Relaxed crystal structures

YFeO3 (P63cm), relaxed in r2SCAN:
{"group": "P6_3cm", "cell": {"a": 6.074, "c": 11.686}, "sites": [["Y", "2a", 0, 0, 0.272], ["Y", "4b", "1/3", "2/3", 0.2286], ["Fe", "6c", 0.3341, 0, -0.0038], ["O", "6c", 0.3064, 0, 0.1599], ["O", "6c", 0.6403, 0, 0.3337], ["O", "2a", 0, 0, 0.4748], ["O", "4b", "1/3", "2/3", 0.0139]]}

YFeO3 (P63cm), relaxed in HSE06:
{"group": "P6_3cm", "cell": {"a": 6.066, "c": 11.703}, "sites": [["Y", "2a", 0, 0, 0.272], ["Y", "4b", "1/3", "2/3", 0.2299], ["Fe", "6c", 0.3342, 0, -0.003], ["O", "6c", 0.3074, 0, 0.1609], ["O", "6c", 0.6411, 0, 0.3343], ["O", "2a", 0, 0, 0.4751], ["O", "4b", "1/3", "2/3", 0.0148]]}

YCoO3 (Cc), relaxed in r2SCAN:
{"group": "Cc", "cell": {"a": 10.71, "b": 6.143, "c": 11.187, "beta": 90.25}, "sites": [["Y", "4a", 0, 0.0003, 0], ["Y", "4a", 0.1645, 0.4972, 0.0436], ["Y", "4a", 0.3325, 0.0002, 0.5436], ["Co", "4a", 0.1626, 0.1709, 0.2773], ["Co", "4a", 0.3075, 0.31, 0.7727], ["Co", "4a", 0.4942, 0.1698, 0.2769], ["O", "4a", 0.035, 0.0354, 0.797], ["O", "4a", 0.1536, 0.1514, 0.1104], ["O", "4a", 0.1747, 0.4876, 0.2561], ["O", "4a", 0.178, 0.1858, 0.4381], ["O", "4a", 0.3199, 0.322, 0.9328], ["O", "4a", 0.3433, 0.0087, 0.756], ["O", "4a", 0.343, 0.3472, 0.6136], ["O", "4a", 0.4951, 0.139, 0.4382], ["O", "4a", 0.4989, 0.1913, 0.111]]}

YMo3O6 (C2/m), relaxed in r2SCAN:
{"group": "C2/m", "cell": {"a": 4.802, "b": 8.377, "c": 6.126, "beta": 104.57}, "sites": [["Y", "2b", 0, 0.5, 0], ["Mo", "2c", 0, 0, 0.5], ["Mo", "4h", 0, 0.6756, 0.5], ["O", "4i", 0.2658, 0, 0.2768], ["O", "8j", 0.2583, 0.3338, 0.2648]]}

YFeO3 (R3m), relaxed in r2SCAN:
{"group": "R3m", "cell": {"a": 3.504, "c": 17.745}, "sites": [["Y", "3a", 0, 0, 0.4943], ["Fe", "3a", 0, 0, 0], ["O", "3a", 0, 0, 0.1101], ["O", "3a", 0, 0, 0.8927], ["O", "3a", 0, 0, 0.342]]}

YFeO3 (R3c), relaxed in r2SCAN:
{"group": "R3c", "cell": {"a": 5.431, "c": 13.643}, "sites": [["Y", "6a", 0, 0, 0], ["Fe", "6a", 0, 0, 0.2267], ["O", "18b", 0.4075, 0.0141, 0.9611]]}
